Relaxed structures: Pnma MoO3(100) on R-3m KDyS2(10-14)

5 cells of MoO3(100) on 2 of KDyS2(10-14), with [02-1] along [1-210]; the film is strained by +1.1% and −4.6% in the plane and +2.2% along its normal. The learned potential PET-MAD placed the film on the substrate, for up to three pairs of terminations. DFT then relaxed up to 6 Å on each side of the interface, with the rest of the substrate held and the rest of the film rigid, and the same atoms of each slab alone.

The interface (14 Dy, 14 K, 30 Mo, 90 O and 28 S atoms), relaxed in r2SCAN+rVV10:
176
Lattice="8.0367 0 0 0 8.6279 0 0 0 53.76" pbc="T T F"
K 0.005 5.969 6.573
K 4.024 5.969 6.573
S 2.012 8.453 6.567
S 6.03 8.453 6.567
S 2.011 3.482 6.919
S 6.029 3.482 6.919
Dy 0 1.564 6.952
Dy 4.018 1.564 6.952
S 0.001 1.685 9.597
S 4.019 1.685 9.597
Dy 2.009 3.602 9.668
Dy 6.027 3.602 9.668
K 2.011 7.853 9.669
K 6.029 7.853 9.669
S 0 5.452 9.847
S 4.018 5.452 9.847
S 2.009 3.582 12.445
S 6.028 3.582 12.445
K 0 1.142 12.626
K 4.018 1.142 12.626
Dy 0 5.456 12.626
Dy 4.018 5.456 12.626
S 2.009 7.329 12.807
S 6.028 7.329 12.807
S 0 5.454 15.379
S 4.018 5.454 15.379
K 2.009 3.013 15.56
K 6.028 3.013 15.56
Dy 2.009 7.327 15.56
Dy 6.028 7.327 15.56
S 0 0.573 15.741
S 4.018 0.573 15.741
S 2.009 7.325 18.313
S 6.028 7.325 18.313
Dy 0 0.571 18.494
Dy 4.018 0.571 18.494
K 0 4.885 18.494
K 4.018 4.885 18.494
S 2.009 2.444 18.675
S 6.028 2.444 18.675
S 0.007 0.557 21.258
S 4.018 0.563 21.26
Dy 2.008 2.424 21.428
Dy 6.034 2.414 21.437
K 2.019 6.763 21.418
K 6.023 6.768 21.445
S 4.031 4.288 21.59
S 8.029 4.308 21.578
S 2.003 2.491 24.13
S 6.064 2.441 24.156
Dy 4.032 4.293 24.315
Dy 8.001 4.356 24.312
S 1.993 6.073 24.385
S 5.966 6.116 24.46
K 4.025 0.004 24.715
K 8.036 0.012 24.693
O 4.35 3.546 26.68
O 7.828 4.903 26.698
O 6.097 8.615 26.722
O 1.15 1.502 26.828
O 3.116 7.038 26.84
Mo 6.061 0.05 28.407
Mo 4.438 3.507 28.387
Mo 7.694 5.165 28.382
Mo 1.237 1.715 28.494
O 6.929 6.78 28.467
Mo 2.886 6.947 28.501
O 5.308 1.681 28.57
O 0.493 3.329 28.707
O 3.721 5.119 28.72
O 2.109 8.545 28.787
O 6.141 4.186 28.947
O 2.946 2.482 28.981
O 1.317 5.911 28.958
O 7.724 0.698 29.06
O 4.591 7.672 29.083
O 4.54 3.345 30.847
O 7.74 5.07 30.817
O 1.328 1.608 30.859
O 2.926 6.776 30.862
O 6.145 8.522 30.891
O 3.776 0.681 31.157
O 6.994 2.405 31.155
O 2.159 4.124 31.156
O 5.391 5.853 31.153
O 0.558 7.568 31.156
Mo 7.875 0.521 31.419
Mo 3.06 2.26 31.417
Mo 6.266 3.98 31.415
Mo 1.431 5.702 31.416
Mo 4.666 7.43 31.418
O 7.82 0.642 33.081
O 2.998 2.367 33.081
O 6.213 4.093 33.081
O 1.391 5.818 33.081
O 4.606 7.544 33.081
O 5.408 1.506 33.735
O 0.586 3.231 33.735
O 3.801 4.957 33.735
O 7.016 6.682 33.735
O 2.193 8.408 33.735
Mo 5.455 1.39 35.403
Mo 0.633 3.116 35.403
Mo 3.848 4.842 35.403
Mo 7.063 6.567 35.403
Mo 2.241 8.293 35.403
O 1.34 1.526 35.657
O 4.555 3.252 35.657
O 7.77 4.978 35.657
O 2.947 6.703 35.657
O 6.162 8.429 35.657
O 3.718 0.755 35.958
O 6.932 2.48 35.958
O 2.11 4.206 35.958
O 5.325 5.932 35.958
O 0.503 7.657 35.958
O 5.344 1.598 37.816
O 0.522 3.324 37.816
O 3.737 5.049 37.816
O 6.952 6.775 37.816
O 2.129 8.501 37.816
O 7.718 0.824 38.118
O 2.896 2.549 38.118
O 6.11 4.275 38.118
O 1.288 6 38.118
O 4.503 7.726 38.118
Mo 3.611 0.963 38.374
Mo 6.826 2.689 38.374
Mo 2.003 4.414 38.374
Mo 5.218 6.14 38.374
Mo 0.396 7.865 38.374
O 3.662 0.851 40.042
O 6.876 2.577 40.042
O 2.054 4.303 40.042
O 5.269 6.028 40.042
O 0.447 7.754 40.042
O 1.25 1.717 40.694
O 4.465 3.443 40.694
O 7.68 5.168 40.694
O 2.858 6.894 40.694
O 6.072 8.619 40.694
Mo 6.02 0.097 42.361
Mo 1.198 1.823 42.361
Mo 4.413 3.548 42.361
Mo 7.627 5.274 42.361
Mo 2.805 7 42.361
O 5.292 1.672 42.625
O 0.469 3.397 42.625
O 3.684 5.123 42.625
O 6.899 6.849 42.625
O 2.077 8.574 42.625
O 7.745 0.736 42.913
O 2.923 2.462 42.913
O 6.138 4.187 42.913
O 1.315 5.913 42.913
O 4.53 7.638 42.913
O 1.291 1.637 44.789
O 4.506 3.363 44.789
O 7.721 5.088 44.789
O 2.899 6.814 44.789
O 6.113 8.54 44.789
O 3.743 0.694 45.098
O 6.958 2.419 45.098
O 2.136 4.145 45.098
O 5.35 5.87 45.098
O 0.528 7.596 45.098
Mo 7.845 0.551 45.358
Mo 3.022 2.277 45.358
Mo 6.237 4.002 45.358
Mo 1.415 5.728 45.358
Mo 4.63 7.454 45.358
O 7.793 0.661 47.018
O 2.971 2.386 47.018
O 6.186 4.112 47.018
O 1.364 5.838 47.018
O 4.579 7.563 47.018

The strained slab of Pnma MoO3(100) alone (30 Mo and 90 O atoms), relaxed in r2SCAN+rVV10:
120
Lattice="8.0367 0 0 0 8.6279 0 0 0 33.6" pbc="T T F"
O 6.109 0.002 6.729
O 1.286 1.728 6.728
O 4.501 3.454 6.729
O 7.716 5.179 6.729
O 2.894 6.904 6.729
Mo 6.059 0.108 8.391
Mo 1.237 1.834 8.39
Mo 4.452 3.559 8.391
Mo 7.666 5.285 8.39
Mo 2.844 7.011 8.391
O 5.337 1.693 8.657
O 0.514 3.418 8.656
O 3.729 5.144 8.657
O 6.945 6.87 8.658
O 2.122 8.595 8.657
O 7.79 0.748 8.947
O 2.968 2.473 8.947
O 6.184 4.197 8.947
O 1.361 5.924 8.947
O 4.575 7.65 8.947
O 1.34 1.638 10.83
O 4.555 3.363 10.83
O 7.77 5.087 10.83
O 2.947 6.815 10.83
O 6.161 8.541 10.83
O 3.796 0.694 11.112
O 7.011 2.42 11.112
O 2.188 4.145 11.112
O 5.402 5.87 11.113
O 0.582 7.597 11.113
Mo 7.895 0.548 11.383
Mo 3.073 2.273 11.383
Mo 6.288 3.999 11.383
Mo 1.466 5.725 11.383
Mo 4.68 7.45 11.383
O 7.846 0.652 13.048
O 3.023 2.378 13.048
O 6.238 4.104 13.048
O 1.416 5.829 13.048
O 4.631 7.555 13.048
O 5.434 1.516 13.702
O 0.611 3.242 13.702
O 3.826 4.968 13.702
O 7.041 6.693 13.702
O 2.219 8.419 13.702
Mo 5.481 1.401 15.37
Mo 0.659 3.127 15.37
Mo 3.873 4.852 15.37
Mo 7.088 6.578 15.37
Mo 2.266 8.304 15.37
O 1.365 1.537 15.624
O 4.58 3.263 15.624
O 7.795 4.989 15.624
O 2.973 6.714 15.624
O 6.188 8.44 15.624
O 3.743 0.766 15.926
O 6.958 2.491 15.926
O 2.135 4.217 15.926
O 5.35 5.942 15.926
O 0.528 7.668 15.926
O 5.369 1.609 17.784
O 0.547 3.335 17.784
O 3.762 5.06 17.784
O 6.977 6.786 17.784
O 2.155 8.511 17.784
O 7.743 0.835 18.086
O 2.921 2.56 18.086
O 6.136 4.286 18.086
O 1.313 6.011 18.086
O 4.528 7.737 18.086
Mo 3.636 0.974 18.341
Mo 6.851 2.699 18.341
Mo 2.029 4.425 18.341
Mo 5.244 6.151 18.341
Mo 0.421 7.876 18.341
O 3.687 0.862 20.01
O 6.902 2.588 20.01
O 2.08 4.313 20.01
O 5.294 6.039 20.01
O 0.472 7.765 20.01
O 6.098 0.002 20.661
O 1.276 1.728 20.661
O 4.49 3.454 20.661
O 7.705 5.179 20.661
O 2.883 6.905 20.661
Mo 6.045 0.108 22.328
Mo 1.223 1.834 22.328
Mo 4.438 3.559 22.328
Mo 7.653 5.285 22.328
Mo 2.831 7.01 22.328
O 5.317 1.683 22.593
O 0.495 3.408 22.593
O 3.709 5.134 22.593
O 6.924 6.859 22.593
O 2.102 8.585 22.593
O 7.77 0.747 22.88
O 2.948 2.473 22.88
O 6.163 4.198 22.88
O 1.341 5.924 22.88
O 4.556 7.649 22.88
O 1.317 1.648 24.756
O 4.531 3.374 24.756
O 7.746 5.099 24.756
O 2.924 6.825 24.756
O 6.139 8.55 24.756
O 3.768 0.704 25.065
O 6.983 2.43 25.065
O 2.161 4.156 25.065
O 5.376 5.881 25.065
O 0.554 7.607 25.065
Mo 7.87 0.562 25.325
Mo 3.048 2.288 25.325
Mo 6.262 4.013 25.325
Mo 1.44 5.739 25.325
Mo 4.655 7.464 25.325
O 7.819 0.672 26.985
O 2.997 2.397 26.985
O 6.211 4.123 26.985
O 1.389 5.848 26.985
O 4.604 7.574 26.985
